Relaxed crystal structures

C6H5N3 (P21/m), relaxed in r2SCAN:
{"group": "P2_1/m", "cell": {"a": 4.7, "b": 7.702, "c": 8.482, "beta": 92.97}, "sites": [["C", "2e", 0.0422, 0.25, 0.1887], ["C", "2e", 0.2339, 0.25, 0.0661], ["C", "2e", 0.3958, 0.25, 0.9602], ["C", "2e", 0.6678, 0.25, 0.4202], ["C", "4f", 0.0627, 0.5966, 0.7472], ["H", "2e", 0.5381, 0.25, 0.8666], ["H", "4f", 0.0038, 0.5284, 0.2085], ["H", "4f", 0.4, 0.1345, 0.5687], ["N", "2e", 0.488, 0.25, 0.5373], ["N", "4f", 0.2461, 0.5945, 0.6345]]}

C6H5N3 (Pna21), relaxed in r2SCAN:
{"group": "Pna2_1", "cell": {"a": 12.676, "b": 7.355, "c": 6.445}, "sites": [["C", "4a", 0.1738, 0.0776, 0.8015], ["C", "4a", 0.1304, 0.2071, 0.9398], ["C", "4a", 0.269, 1.0762, 0.0741], ["C", "4a", 0.039, 0.2996, 0.887], ["C", "4a", -0.0024, 0.2582, 0.6931], ["C", "4a", 0.048, 0.1319, 0.564], ["N", "4a", 0.1935, 0.2019, 0.1123], ["N", "4a", 0.2607, 0.9965, 0.8915], ["N", "4a", 0.1349, 0.0397, 0.6146], ["H", "4a", 0.1959, 0.2948, 0.2324], ["H", "4a", 0.3292, 1.0457, 0.1872], ["H", "4a", 0.0009, 0.3956, -0.0103], ["H", "4a", 0.9247, 0.3209, 0.6426], ["H", "4a", 1.0156, 0.103, 0.4117]]}

CsC2N5 (C2/c), relaxed in r2SCAN:
{"group": "C2/c", "cell": {"a": 8.424, "b": 11.095, "c": 6.908, "beta": 120.76}, "sites": [["Cs", "4e", 0, 0.1122, 0.25], ["C", "4e", 0, 0.5779, 0.25], ["C", "4e", 0, 0.7052, 0.25], ["N", "4e", 0, 0.8095, 0.25], ["N", "8f", 0.0871, 0.3981, 0.2758], ["N", "8f", 0.147, 0.4894, 0.7937]]}

CsC2N3 (Pbcm), relaxed in r2SCAN:
{"group": "Pbcm", "cell": {"a": 8.834, "b": 6.805, "c": 8.304}, "sites": [["Cs", "4c", 0.1859, 0.25, 0], ["N", "4d", 0.0873, 0.6154, 0.25], ["C", "4d", 0.1863, 0.7308, 0.25], ["N", "4d", 0.282, 0.8746, 0.25], ["C", "4d", 0.4285, 0.8539, 0.25], ["N", "4d", 0.5607, 0.8567, 0.25]]}

MgCN2 (R-3m), relaxed in r2SCAN:
{"group": "R-3m", "cell": {"a": 3.264, "c": 14.125}, "sites": [["Mg", "3a", 0, 0, 0], ["C", "3b", 0, 0, 0.5], ["N", "6c", 0, 0, 0.4134]]}
